Relaxed structures from a DFT study of an O vacancy near the interface of amorphous Al2O3 on amorphous In3GaZn2O8

They can include metastable forms and reference structures, such as a clean host or a free molecule. Learned potentials proposed many of the starting structures, and made any amorphous part.

A periodic cell (Al52Ga10In30O157Zn20), relaxed in HSE06:
269
Lattice="11 0 0 0 11 0 0 0 26.1985" pbc="T T T"
O 0.305 10.058 0.22
O 7.513 9.465 0.305
In 8.291 3.508 0.361
O 5.42 7.147 0.38
Zn 3.599 0.344 0.741
In 2.563 3.746 0.694
Zn 6.87 0.236 0.772
O 9.173 5.194 1.047
Ga 5.716 5.309 0.994
O 6.055 3.26 1.122
In 3.424 7.464 1.094
O 1.294 7.714 1.127
In 9.374 9.103 1.103
O 3.859 5.225 1.419
In 0.051 6.025 1.419
Zn 0.07 2.37 1.616
O 9.202 2.247 1.701
O 3.272 9.675 1.729
O 3.319 2.027 1.918
Zn 1.336 9.731 1.95
O 1.04 3.938 2.284
O 5.853 0.151 2.424
O 9.468 7.488 2.411
O 0.886 0.776 2.59
O 8.875 10.497 2.611
In 5.394 2.158 2.743
Zn 8.429 5.729 2.75
O 6.484 5.762 2.7
O 3.916 7.283 3.13
Zn 4.17 5.191 3.418
Ga 10.345 0.073 3.536
Ga 2.371 1.536 3.485
Zn 8.899 2.707 3.53
O 0.581 6.49 3.6
O 0.269 9.427 3.643
In 4.255 9.449 3.574
O 7.181 1.965 3.943
O 9.437 4.499 4.023
Ga 10.217 7.726 4.116
O 4.769 3.512 4.155
O 6.137 8.949 4.182
In 7.266 10.712 4.153
O 3.515 0.327 4.306
In 0.662 4.427 4.307
Zn 2.326 7.09 4.292
O 10.057 1.484 4.623
In 6.44 6.932 4.595
O 2.695 5.261 4.823
O 1.791 2.577 4.891
O 8.546 7.149 4.997
O 2.95 8.682 5.232
Zn 1.199 9.478 5.399
In 6.319 2.888 5.608
O 8.833 10.178 5.598
O 6.864 5.005 5.662
O 10.845 8.091 5.894
Zn 4.34 0.515 6.048
O 6.36 0.502 5.993
In 8.97 4.974 6.059
In 3.111 3.894 6.238
O 0.126 4.859 6.276
O 5.178 6.948 6.271
In 9.162 1.052 6.49
Zn 1.17 1.591 6.528
O 4.523 2.405 6.601
O 8.116 2.953 6.749
In 8.894 8.409 6.839
O 1.164 10.655 6.878
Zn 0.38 6.572 7.07
In 3.894 8.257 7.125
Zn 5.866 5.468 7.304
O 10.605 2.046 7.492
O 9.353 6.408 7.635
O 4.33 10.288 7.6
O 2.133 2.818 7.76
O 1.79 7.761 7.866
O 7.189 8.74 7.971
In 6.452 10.755 8.002
O 4.173 4.714 8.074
Ga 0.938 9.467 8.232
O 8.373 0.555 8.402
In 4.013 2.523 8.7
O 10.188 9.133 8.792
O 5.964 1.709 8.928
In 7.785 2.77 8.851
O 6.827 4.815 8.909
In 0.373 2.992 9.122
Zn 8.64 5.584 9.247
O 4.382 8.021 9.216
O 9.438 3.829 9.714
Zn 2.264 7.51 9.819
O 1.839 9.635 9.84
In 6.56 8.137 9.868
In 3.975 10.085 9.859
O 3.296 1.041 9.975
In 4.805 5.209 10.039
In 9.271 0.082 10.196
O 6.086 10.164 10.176
O 10.895 1.286 10.334
Ga 10.141 8.052 10.344
O 1.807 3.764 10.394
O 8.495 7.188 10.404
O 0.514 6.909 10.628
Zn 1.55 0.432 10.674
O 4.603 3.26 10.706
Zn 5.956 1.653 10.934
O 7.973 1.672 10.892
O 3.197 6.317 11.046
O 5.994 6.505 11.126
O 9.831 9.508 11.524
Ga 2.976 2.817 11.576
In 1.407 5.332 11.847
In 9.212 2.965 11.889
O 3.721 9.522 12.019
Zn 7.847 6.403 12.152
O 2.11 1.347 12.312
In 4.473 7.47 12.294
O 10.849 3.983 12.424
O 7.939 4.537 12.611
O 5.341 1.218 12.693
O 6.217 8.534 12.719
O 2.905 4.142 12.849
Zn 5.519 10.327 12.788
O 10.045 1.417 13.321
Ga 9.917 8.959 13.31
O 8.683 7.579 13.506
Ga 0.865 1.449 13.62
O 0.624 8.387 13.746
In 2.47 9.436 13.674
O 0.868 5.684 13.982
O 3.411 7.512 14.016
Al 10.967 4.216 14.148
Ga 5.897 2.026 14.221
O 5.671 3.868 14.257
Al 7.512 4.195 14.288
Zn 3.836 4.455 14.407
O 7.707 2.398 14.454
In 7.114 8.504 14.595
O 1.371 10.958 14.578
O 0.97 2.901 14.747
O 6.367 10.462 14.662
O 9.429 9.93 14.827
O 9.454 4.481 15.02
Al 0.75 7.084 14.952
In 9.155 1.081 15.214
O 7.274 5.664 15.369
O 3.059 9.36 15.741
O 4.045 5.75 15.938
Al 8.972 5.951 15.935
O 10.201 7.242 15.851
Al 3.635 7.611 15.866
O 5.617 7.644 15.943
O 5.253 1.558 15.952
O 1.923 6.863 16.216
Al 6.168 0.053 16.285
O 3.018 3.518 16.337
Al 9.761 8.946 16.301
Al 1.818 10.511 16.288
Al 5.765 5.822 16.408
Al 1.24 2.65 16.512
O 8.069 8.454 16.61
O 10.403 2.076 16.675
O 7.848 0.389 16.778
Al 2.393 5.201 16.758
O 2.025 1.133 16.908
O 0.287 9.684 16.947
Al 4.533 2.83 17.005
O 0.677 4.32 17.075
O 5.727 4.15 17.252
O 5.5 9.827 17.34
Al 9.786 3.581 17.39
O 8.899 5.155 17.51
Al 6.516 8.26 17.474
O 8.05 2.873 17.788
O 3.882 7.754 17.915
O 6.625 6.379 17.972
Al 7.285 4.444 18.09
O 2.564 10.239 18.205
Al 7.899 1.227 18.328
Al 4.096 9.436 18.318
O 4.153 1.964 18.489
O 2.568 5.333 18.514
Al 0.852 9.586 18.688
Al 2.466 1.099 18.753
O 1.42 2.584 18.845
O 6.437 0.601 19.113
Al 1.112 4.382 19.096
Al 2.808 6.973 19.078
O 10.178 3.495 19.181
O 1.375 7.978 19.228
O 6.794 8.546 19.22
O 10.175 9.079 19.282
O 9.303 0.88 19.351
O 0.766 0.226 19.532
Al 10.853 1.867 19.53
O 0.031 5.748 19.458
Al 7.211 6.852 19.669
O 7.559 4.681 19.842
Al 4.973 1.357 19.949
Al 10.662 7.426 19.907
Al 9.437 5.032 19.97
O 8.915 6.805 20.013
O 4.543 9.64 20.046
Al 9.448 10.344 20.233
Al 6.337 9.984 20.279
O 3.269 0.829 20.487
O 3.54 6.758 20.69
O 1.797 4.33 20.931
O 6.051 6.347 20.922
O 7.943 10.151 21.022
O 0.383 1.924 21.274
Al 6.328 4.598 21.275
Al 0.886 0.218 21.439
O 5.734 0.657 21.425
O 1.892 9.771 21.478
Al 3.619 10.266 21.494
O 0.088 7.427 21.627
O 9.835 4.637 21.655
Al 2.903 5.471 21.71
O 10.331 10.461 21.727
Al 4.95 7.474 21.772
O 6.094 8.863 21.951
Al 1.31 3.108 22.102
Al 6.487 2.097 22.158
O 4.258 4.575 22.374
Al 1.6 8.161 22.38
Al 0.08 5.779 22.525
O 3.544 8.482 22.551
Al 7.538 9.581 22.628
O 8.163 2.344 22.791
O 1.854 6.362 22.818
O 7.237 4.926 22.858
O 2.667 2.385 23.035
Al 8.863 4.172 23.082
O 3.953 10.936 23.215
O 0.961 0.381 23.403
O 0.631 4.088 23.359
O 8.954 8.895 23.434
Al 10.413 10.008 23.409
Al 4.052 3.332 23.556
O 5.09 6.796 23.555
O 5.531 2.34 23.693
O 9.78 5.947 23.74
O 7.109 10.976 23.688
Al 2.594 0.81 23.841
O 0.682 8.805 23.865
Al 6.465 5.853 24.146
Al 8.348 1.269 24.209
Al 4.068 8.118 24.198
Al 5.402 10.946 24.259
Al 9.187 7.408 24.41
O 9.795 0.3 24.57
O 9.367 3.533 24.703
O 7.473 7.17 24.818
O 5.314 9.232 24.828
Al 0.096 3.838 24.998
O 3.946 3.355 25.331
O 2.758 8.039 25.327
Al 0.491 0.578 25.35
O 2.315 0.518 25.512
O 6.378 4.676 25.464
O 7.431 1.81 25.636
Al 5.669 2.646 25.582
Al 0.944 8.408 25.623
O 5.162 0.813 25.813
O 10.185 7.785 25.805
Al 6.478 8.287 25.785
O 0.483 2.299 25.854
O 1.009 4.943 26.018

A periodic cell (Al52Ga10In30O157Zn20), relaxed in HSE06:
269
Lattice="11 0 0 0 11 0 0 0 26.1985" pbc="T T T"
O 0.342 10.04 0.204
O 7.529 9.447 0.257
In 8.231 3.543 0.421
O 5.44 7.131 0.38
Zn 6.912 0.226 0.74
Zn 3.623 0.337 0.748
In 2.583 3.731 0.654
O 9.195 5.199 1.02
Ga 5.72 5.31 0.979
O 6.054 3.249 1.1
In 3.43 7.454 1.087
O 1.292 7.696 1.115
In 9.387 9.084 1.071
O 3.864 5.213 1.406
In 0.082 5.995 1.411
Zn 0.077 2.378 1.601
O 9.205 2.263 1.695
O 3.282 9.662 1.726
O 3.327 2.027 1.909
Zn 1.343 9.711 1.94
O 1.045 3.959 2.258
O 5.883 0.148 2.392
O 9.484 7.484 2.398
O 0.892 0.785 2.578
O 8.89 10.486 2.584
In 5.407 2.142 2.731
O 6.508 5.742 2.683
Zn 8.454 5.741 2.741
O 3.922 7.267 3.123
Zn 4.168 5.168 3.409
Ga 10.354 0.069 3.517
Ga 2.381 1.532 3.481
Zn 8.911 2.694 3.538
O 0.591 6.485 3.597
O 0.282 9.427 3.637
In 4.257 9.432 3.576
O 7.19 1.953 3.941
O 9.447 4.491 4.013
O 4.784 3.496 4.139
Ga 10.227 7.722 4.106
In 7.276 10.706 4.147
O 6.145 8.943 4.17
O 3.538 0.326 4.293
In 0.671 4.421 4.298
Zn 2.336 7.079 4.293
O 10.055 1.464 4.624
In 6.447 6.918 4.584
O 2.704 5.246 4.819
O 1.792 2.57 4.889
O 8.553 7.139 4.984
O 2.95 8.676 5.228
Zn 1.199 9.476 5.401
In 6.316 2.877 5.606
O 8.827 10.174 5.603
O 6.87 4.996 5.659
O 10.847 8.086 5.885
Zn 4.346 0.509 6.049
O 6.366 0.504 6
In 8.976 4.961 6.054
In 3.096 3.9 6.261
O 0.135 4.859 6.266
O 5.175 6.934 6.253
In 9.16 1.044 6.503
Zn 1.164 1.595 6.537
O 4.514 2.404 6.603
O 8.108 2.947 6.759
In 8.899 8.4 6.837
O 1.152 10.655 6.879
Zn 0.38 6.57 7.068
In 3.897 8.242 7.122
Zn 5.869 5.463 7.301
O 10.595 2.075 7.485
O 9.352 6.392 7.631
O 4.337 10.272 7.593
O 2.126 2.817 7.782
O 1.79 7.753 7.867
O 7.189 8.734 7.958
In 6.458 10.753 8.013
O 4.168 4.715 8.072
Ga 0.931 9.463 8.233
O 8.375 0.562 8.432
In 4.015 2.513 8.707
O 10.185 9.102 8.773
In 7.783 2.779 8.868
O 6.816 4.827 8.918
O 5.968 1.712 8.954
In 0.356 2.987 9.142
O 4.395 7.99 9.203
Zn 8.639 5.583 9.254
O 9.427 3.833 9.753
Zn 2.228 7.509 9.833
In 6.554 8.116 9.849
O 1.837 9.62 9.839
In 3.976 10.06 9.852
O 3.308 1.014 9.958
In 4.772 5.238 10.037
In 9.249 0.112 10.248
O 6.087 10.139 10.172
O 10.911 1.26 10.32
Ga 10.117 8.057 10.342
O 1.755 3.787 10.433
O 8.477 7.182 10.414
Zn 1.572 0.431 10.682
O 4.57 3.279 10.705
O 0.484 6.912 10.652
O 7.963 1.705 10.938
Zn 5.934 1.688 10.96
O 3.171 6.331 11.057
O 5.976 6.512 11.151
O 9.805 9.508 11.527
Ga 2.953 2.865 11.601
In 1.368 5.356 11.896
In 9.184 2.997 11.97
O 3.698 9.517 12.014
Zn 7.818 6.433 12.184
O 2.116 1.373 12.313
In 4.456 7.467 12.32
O 10.808 4.021 12.531
O 5.32 1.215 12.704
O 7.929 4.579 12.708
O 6.188 8.554 12.767
Zn 5.48 10.331 12.774
O 2.89 4.181 12.872
O 10.075 1.435 13.332
Ga 9.906 8.953 13.316
O 8.652 7.595 13.529
Ga 0.898 1.473 13.651
In 2.463 9.445 13.694
O 0.612 8.397 13.757
O 0.879 5.707 14.033
O 3.393 7.532 14.034
Ga 5.889 1.921 14.284
O 5.585 3.777 14.274
Al 0.015 4.224 14.259
Al 7.338 4.165 14.304
O 7.7 2.402 14.444
Zn 3.766 4.369 14.491
In 7.11 8.591 14.619
O 1.384 10.974 14.596
O 6.328 10.556 14.694
O 1.04 2.9 14.797
O 9.395 9.938 14.813
Al 0.742 7.114 14.99
In 9.197 1.111 15.215
O 9.596 4.439 15.302
O 7.267 5.585 15.432
O 3.079 9.383 15.756
O 10.179 7.272 15.861
Al 3.635 7.632 15.882
O 5.621 7.656 15.948
O 4.035 5.768 15.951
Al 8.956 5.98 16.003
O 5.268 1.577 16.06
O 1.923 6.902 16.246
Al 9.743 8.978 16.305
Al 1.846 10.536 16.315
Al 6.195 0.086 16.361
O 3.046 3.535 16.393
Al 5.737 5.836 16.461
Al 1.288 2.642 16.599
O 8.05 8.472 16.616
O 7.914 0.381 16.747
O 10.452 2.069 16.696
Al 2.396 5.232 16.78
O 2.136 1.143 16.926
O 0.283 9.701 16.916
Al 4.509 2.816 17.124
O 0.714 4.36 17.056
Al 9.819 3.683 17.225
O 5.693 4.164 17.33
O 5.505 9.85 17.373
Al 6.499 8.278 17.493
O 8.087 2.944 17.615
O 8.905 5.256 17.612
O 3.881 7.778 17.922
O 6.603 6.419 17.995
Al 7.296 4.462 18.09
Al 8 1.32 18.23
O 2.542 10.238 18.233
Al 4.082 9.464 18.33
O 2.561 5.357 18.531
O 4.148 1.969 18.669
Al 0.807 9.587 18.661
Al 2.463 1.092 18.849
O 1.422 2.603 18.78
O 6.537 0.771 19.02
O 10.19 3.539 19.079
Al 1.078 4.405 19.073
Al 2.777 7.006 19.07
O 1.327 7.983 19.197
O 6.763 8.604 19.237
O 9.292 0.951 19.336
O 10.125 9.1 19.271
O 0.674 0.239 19.406
O 0.019 5.782 19.446
Al 10.829 1.911 19.467
Al 7.181 6.912 19.691
O 7.558 4.631 19.84
Al 5.425 1.868 19.942
Al 9.412 5.051 19.875
Al 10.623 7.448 19.908
O 8.878 6.824 20.017
O 4.494 9.706 20.046
Al 6.281 10.097 20.247
Al 9.451 10.417 20.218
O 2.77 0.771 20.722
O 3.52 6.781 20.677
O 1.782 4.317 20.904
O 6.025 6.327 20.9
O 7.913 10.268 20.999
O 0.328 1.935 21.215
Al 6.234 4.535 21.186
Al 1.022 0.237 21.261
O 5.637 0.688 21.276
O 1.82 9.631 21.441
Al 3.518 10.264 21.471
O 9.818 4.641 21.576
O 0.042 7.389 21.636
Al 2.907 5.452 21.655
O 10.392 10.524 21.671
Al 4.945 7.48 21.754
O 6.112 8.847 21.924
Al 1.3 3.069 22.05
O 4.302 4.542 22.265
Al 6.607 1.605 22.44
Al 1.567 8.11 22.37
Al 0.058 5.733 22.465
O 3.546 8.465 22.563
Al 7.536 9.609 22.58
O 8.21 2.324 22.746
O 7.178 4.834 22.789
O 1.845 6.31 22.786
Al 8.846 4.188 22.981
O 2.658 2.433 23.058
O 3.954 10.932 23.197
O 0.572 4.044 23.306
Al 10.471 10.084 23.347
O 0.982 0.367 23.429
O 8.96 8.965 23.409
O 6.94 0.067 23.501
Al 4.084 3.343 23.506
O 5.083 6.745 23.542
O 5.556 2.371 23.669
O 9.728 5.892 23.706
Al 2.607 0.834 23.807
O 0.661 8.786 23.851
Al 6.488 5.82 24.088
Al 4.058 8.055 24.187
Al 8.691 1.655 24.325
Al 9.206 7.428 24.333
Al 5.344 10.852 24.293
O 9.837 0.349 24.58
O 9.367 3.403 24.647
O 7.484 7.165 24.739
O 5.302 9.171 24.838
Al 0.116 3.809 24.961
Al 0.556 0.557 25.338
O 3.989 3.385 25.294
O 2.754 7.995 25.322
O 2.376 0.546 25.501
Al 5.688 2.627 25.545
O 6.446 4.685 25.459
O 7.468 1.831 25.612
Al 0.938 8.386 25.599
O 5.193 0.796 25.802
O 0.5 2.288 25.844
O 10.179 7.766 25.767
Al 6.503 8.244 25.759
O 1.016 4.921 25.975
